Relaxed structures: I41/amd Sn(110) on R-3c Zr3O(10-11)

7 cells of Sn(110) on 3 of Zr3O(10-11), with [1-13] along [1-10-1]; the film is strained by +3.3% and −3.2% in the plane and +0.3% along its normal. The learned potential PET-MAD placed the film on the substrate, for up to three pairs of terminations. DFT then relaxed up to 6 Å on each side of the interface, with the rest of the substrate held and the rest of the film rigid, and the same atoms of each slab alone.

The interface (O15Sn42Zr45), relaxed in r2SCAN+rVV10:
102
Lattice="2.8218 5.4303 0 -14.1091 5.4303 0 0 0 35.84" pbc="T T F"
Zr -9.511 5.558 6.789
Zr -3.867 5.558 6.789
Zr 1.777 5.558 6.789
O -11.313 4.527 7.009
O -5.669 4.527 7.009
O -0.026 4.527 7.009
Zr -7.34 3.26 7.42
Zr -1.696 3.259 7.42
Zr -10.161 8.69 7.42
Zr -12.168 6.178 8.137
Zr -6.524 6.178 8.137
Zr -0.88 6.178 8.137
Zr -4.642 3.664 8.851
Zr 1.002 3.664 8.851
Zr -7.464 9.095 8.851
O -2.788 2.498 9.276
O -11.254 7.929 9.276
O -5.61 7.929 9.276
Zr -0.98 1.28 9.704
Zr -9.445 6.711 9.704
Zr -3.802 6.711 9.704
Zr -7.565 4.24 10.428
Zr -1.921 4.24 10.428
Zr -10.387 9.67 10.428
Zr -3.781 1.759 11.191
Zr -12.246 7.189 11.191
Zr -6.603 7.189 11.191
O 0 0.516 11.604
O -8.466 5.946 11.604
O -2.822 5.946 11.604
Zr -4.669 4.698 12.035
Zr 0.934 4.733 11.998
Zr -10.333 4.755 12.089
Zr -0.899 2.232 12.745
Zr -3.734 7.638 12.779
Zr -9.305 7.653 12.843
Zr -13.145 5.196 13.52
Zr -7.389 5.152 13.459
Zr -1.884 5.184 13.506
O -5.623 3.927 13.944
O -0.025 3.971 13.906
O -8.446 9.445 14.021
Zr -12.259 8.201 14.281
Zr -3.841 2.706 14.367
Zr -6.558 8.274 14.378
Zr 0.86 5.713 15.051
Zr -4.689 5.589 15.252
Zr -10.503 5.705 15.345
Zr -1.017 3.194 15.773
Zr -9.454 8.61 15.842
Zr -6.596 3.107 15.858
O -2.88 2.025 16.124
Zr -7.583 6.089 16.176
O -5.722 7.352 16.186
O -11.358 7.553 16.167
Zr -13.236 6.394 16.625
Zr -1.607 5.94 16.826
Zr 1.853 3.789 17.299
Zr -3.803 3.357 17.634
Zr -6.5 8.727 17.703
Sn -1.809 0.939 18.389
Sn -3.87 6.634 18.459
Sn -9.023 6.708 18.46
Sn -9.164 9.859 18.487
Sn -6.649 4.381 18.558
Sn -0.874 3.675 18.75
Sn -12.183 7.225 19.387
Sn -1.584 6.153 20.388
Sn -11.418 10.149 20.413
Sn -4.645 3.686 20.696
Sn -9.386 4.14 20.68
Sn -5.882 6.614 20.66
Sn -9.976 7.039 21.204
Sn -0.228 2.33 21.276
Sn -3.942 7.964 22.673
Sn -2.545 1.588 22.836
Sn -3.149 4.966 22.934
Sn -7.656 5.515 22.946
Sn -8.362 8.739 22.93
Sn 1.258 4.163 23.025
Sn -12.104 6.157 23.064
Sn -0.196 1.064 24.962
Sn -4.631 1.84 24.962
Sn -1.003 4.167 24.962
Sn -5.437 4.943 24.962
Sn -9.871 5.718 24.962
Sn -6.243 8.046 24.962
Sn -10.677 8.821 24.962
Sn -2.806 2.996 27.146
Sn -7.24 3.772 27.146
Sn -11.675 4.548 27.146
Sn 0.822 5.323 27.146
Sn -3.612 6.099 27.146
Sn -8.047 6.875 27.146
Sn -12.481 7.651 27.146
Sn -0.588 2.615 29.102
Sn -5.023 3.391 29.102
Sn -9.457 4.166 29.102
Sn -1.395 5.718 29.102
Sn -5.829 6.494 29.102
Sn -10.263 7.269 29.102
Sn -11.069 10.372 29.102

The strained slab of I41/amd Sn(110) alone (Sn42), relaxed in r2SCAN+rVV10:
42
Lattice="2.8218 5.4303 0 -14.1091 5.4303 0 0 0 24" pbc="T T F"
Sn -2.71 3.776 6.827
Sn -7.143 4.552 6.827
Sn -11.577 5.328 6.828
Sn 0.919 6.104 6.827
Sn -3.515 6.88 6.828
Sn -7.949 7.655 6.826
Sn -12.383 8.431 6.828
Sn -0.542 2.771 8.755
Sn -4.975 3.547 8.756
Sn -9.409 4.322 8.755
Sn -1.347 5.873 8.755
Sn -5.782 6.65 8.755
Sn -10.215 7.426 8.755
Sn -11.022 10.528 8.755
Sn -2.445 1.933 10.959
Sn -6.878 2.709 10.959
Sn 1.184 4.261 10.959
Sn -3.251 5.036 10.959
Sn -7.685 5.812 10.959
Sn -12.119 6.588 10.959
Sn -8.491 8.916 10.959
Sn -0.26 1.11 12.991
Sn -4.694 1.885 12.991
Sn -1.066 4.213 12.991
Sn -5.5 4.989 12.991
Sn -9.934 5.764 12.991
Sn -6.306 8.092 12.991
Sn -10.741 8.867 12.991
Sn -2.869 3.042 15.175
Sn -7.304 3.818 15.175
Sn -11.738 4.594 15.175
Sn 0.759 5.369 15.175
Sn -3.676 6.145 15.175
Sn -8.11 6.921 15.175
Sn -12.544 7.697 15.175
Sn -0.652 2.661 17.131
Sn -5.086 3.436 17.131
Sn -9.52 4.212 17.131
Sn -1.458 5.764 17.131
Sn -5.892 6.54 17.131
Sn -10.326 7.315 17.131
Sn -11.133 10.418 17.131

The interface (O15Sn42Zr45), relaxed in r2SCAN+rVV10:
102
Lattice="2.8218 5.4303 0 -14.1091 5.4303 0 0 0 35.84" pbc="T T F"
Zr -12.379 6.276 6.63
Zr -6.736 6.276 6.63
Zr -1.092 6.276 6.63
Zr -4.658 3.795 7.373
Zr 0.986 3.794 7.373
Zr -7.48 9.225 7.373
O -2.818 2.429 7.601
O -11.284 7.859 7.601
O -5.64 7.859 7.601
Zr -0.946 1.297 8.066
Zr -9.411 6.727 8.066
Zr -3.768 6.727 8.066
Zr -7.607 4.201 8.716
Zr -1.964 4.201 8.716
Zr -10.429 9.631 8.716
Zr -3.775 1.72 9.556
Zr -12.24 7.15 9.556
Zr -6.597 7.15 9.556
O 0.003 0.517 9.958
O -8.462 5.948 9.958
O -2.819 5.948 9.958
Zr -10.306 4.731 10.371
Zr -4.662 4.731 10.371
Zr 0.981 4.731 10.371
Zr -0.898 2.25 11.114
Zr -9.364 7.68 11.114
Zr -3.72 7.68 11.114
Zr -13.146 5.188 11.85
Zr -7.503 5.188 11.85
Zr -1.859 5.188 11.85
O -5.649 3.976 12.285
O -0.015 3.97 12.27
O -8.462 9.403 12.276
Zr -3.808 2.73 12.723
Zr -12.263 8.169 12.67
Zr -6.607 8.158 12.707
Zr -10.394 5.697 13.437
Zr 0.879 5.706 13.405
Zr -4.727 5.693 13.455
Zr -6.607 3.22 14.197
Zr -0.997 3.223 14.184
Zr -9.43 8.646 14.179
O -11.283 7.423 14.621
O -2.839 1.977 14.669
O -5.6 7.406 14.69
Zr -13.14 6.228 15.002
Zr -1.799 6.117 15.095
Zr -7.42 6.188 15.086
Zr 1.886 3.759 15.641
Zr -9.377 3.735 15.747
Zr -3.828 3.698 15.782
Zr -1.774 1.206 16.514
Zr -10.247 6.685 16.526
Zr -4.511 6.681 16.59
O -8.511 5.406 16.739
O -2.85 5.318 16.781
O 2.709 5.376 16.756
Zr -9.576 9.822 17.273
Zr -1.287 4.132 17.65
Zr -6.944 4.297 17.683
Sn -12.852 7.621 17.97
Sn -4.109 1.921 18.171
Sn -6.908 7.466 18.173
Sn -4.482 4.746 19.29
Sn -10.036 4.791 19.258
Sn -9.974 7.76 19.344
Sn -1.343 1.757 19.702
Sn -3.756 7.455 19.731
Sn 0.219 4.613 20.242
Sn -12.924 5.341 20.219
Sn -7.279 4.828 20.821
Sn -7.862 7.701 21.302
Sn -12.123 8.024 21.383
Sn -2.893 3.527 21.498
Sn -5.367 2.184 22.526
Sn -0.884 5.177 23.029
Sn -5.313 5.601 23.112
Sn -10.518 9.781 23.142
Sn -8.87 3.539 23.165
Sn -9.816 6.455 23.205
Sn -0.152 1.828 23.25
Sn -2.355 1.835 25.145
Sn 1.274 4.162 25.145
Sn -3.161 4.938 25.145
Sn -7.595 5.713 25.145
Sn -12.029 6.489 25.145
Sn -3.967 8.041 25.145
Sn -8.401 8.816 25.145
Sn -0.53 2.991 27.328
Sn -4.964 3.767 27.328
Sn -9.399 4.543 27.328
Sn -1.336 6.094 27.328
Sn -5.771 6.87 27.328
Sn -10.205 7.646 27.328
Sn -11.011 10.749 27.328
Sn -2.747 3.386 29.285
Sn -7.181 4.161 29.285
Sn -11.615 4.937 29.285
Sn 0.881 5.713 29.285
Sn -3.553 6.489 29.285
Sn -7.987 7.264 29.285
Sn -12.421 8.04 29.285

The interface (O15Sn42Zr45), relaxed in r2SCAN+rVV10:
102
Lattice="2.8218 5.4303 0 -14.1091 5.4303 0 0 0 35.84" pbc="T T F"
Zr -7.364 3.15 6.666
Zr -1.721 3.15 6.666
Zr -10.186 8.581 6.666
Zr -12.394 6.202 7.358
Zr -6.751 6.202 7.358
Zr -1.107 6.201 7.358
Zr -4.728 3.757 8.015
Zr 0.916 3.757 8.015
Zr -7.549 9.188 8.015
O -2.788 2.468 8.417
O -11.253 7.898 8.417
O -5.609 7.898 8.417
Zr -0.975 1.215 8.898
Zr -9.44 6.646 8.898
Zr -3.797 6.646 8.898
Zr -7.568 4.205 9.604
Zr -1.924 4.205 9.604
Zr -10.39 9.635 9.604
Zr -3.79 1.746 10.317
Zr -12.255 7.176 10.317
Zr -6.612 7.176 10.317
O -0.003 0.515 10.795
O -8.469 5.946 10.795
O -2.825 5.946 10.795
Zr -10.323 4.713 11.213
Zr -4.68 4.713 11.213
Zr 0.964 4.713 11.213
Zr -0.896 2.24 11.939
Zr -9.361 7.67 11.939
Zr -3.718 7.67 11.939
Zr -13.152 5.214 12.707
Zr -7.497 5.204 12.695
Zr -1.859 5.176 12.665
O 0 3.936 13.116
O -5.641 3.966 13.119
O -8.449 9.413 13.112
Zr -3.811 2.707 13.549
Zr -12.236 8.152 13.543
Zr -6.596 8.153 13.526
Zr -10.349 5.71 14.262
Zr -4.721 5.702 14.253
Zr 0.876 5.654 14.269
Zr -1.008 3.12 14.94
Zr -6.588 3.219 15.008
Zr -9.388 8.655 14.979
O -2.879 1.927 15.501
O -11.21 7.439 15.504
O -5.579 7.419 15.486
Zr -1.893 6.062 15.902
Zr -7.382 6.193 15.953
Zr -13.121 6.315 16.002
Zr -3.791 3.598 16.645
Zr -9.229 3.723 16.572
Zr -11.986 9.178 16.638
Zr -10.163 6.661 17.345
Zr -1.957 1.073 17.396
O -0.176 0.097 17.523
O -3.137 5.298 17.491
O -8.586 5.447 17.518
Zr -4.601 6.687 17.456
Sn -0.623 3.873 17.698
Sn -9.05 9.502 17.896
Sn -6.459 4.111 18.21
Sn -4.572 1.766 18.932
Sn -7 7.593 19.109
Sn -12.374 7.284 19.199
Sn -1.263 2.484 20.226
Sn 1.397 4.548 20.293
Sn -9.522 7.082 20.587
Sn -8.33 4.311 20.748
Sn -4.633 6.662 20.747
Sn -9.794 10.153 20.79
Sn -3.974 3.846 20.972
Sn -0.973 5.842 21.391
Sn -6.565 5.494 22.913
Sn -1.357 1.345 23.033
Sn -5.86 2.473 22.964
Sn -11.112 6.038 23.028
Sn -7.437 8.468 22.957
Sn -11.942 9 23.12
Sn -2.299 4.194 23.349
Sn -3.621 1.988 25.078
Sn 0.007 4.315 25.078
Sn -4.428 5.091 25.078
Sn -8.862 5.867 25.078
Sn -13.296 6.643 25.078
Sn -5.234 8.194 25.078
Sn -9.668 8.97 25.078
Sn -1.797 3.145 27.262
Sn -6.231 3.92 27.262
Sn -10.665 4.696 27.262
Sn 1.831 5.472 27.262
Sn -2.603 6.248 27.262
Sn -7.037 7.024 27.262
Sn -11.472 7.799 27.262
Sn 0.421 2.763 29.219
Sn -4.013 3.539 29.219
Sn -8.448 4.315 29.219
Sn -12.882 5.091 29.219
Sn -0.385 5.866 29.219
Sn -4.82 6.642 29.219
Sn -9.254 7.418 29.219
